Relaxed surfaces of CaGe (Cmcm)

Miller indices refer to the conventional cell with roughly a = 4.6 Å, b = 10.8 Å, c = 4.0 Å. A slab's termination, or an adsorbate's site, needn't be the most stable one. Unless it was free, the lattice is the bulk crystal's, which may come from another functional.

A (010) slab (6 Ca and 6 Ge atoms), relaxed in r2SCAN:
12
Lattice="4.0063 0 0 0 4.559 0 0 0 28.7382" pbc="T T F"
Ca 1.002 0 7.584
Ge 3.005 2.279 8.124
Ge 1.002 2.279 9.776
Ca 3.005 0 10.455
Ca 1.002 2.279 12.903
Ge 3.005 0 13.551
Ge 1.002 0 15.187
Ca 3.005 2.279 15.836
Ca 1.002 0 18.283
Ge 3.005 2.279 18.962
Ge 1.002 2.279 20.614
Ca 3.005 0 21.154
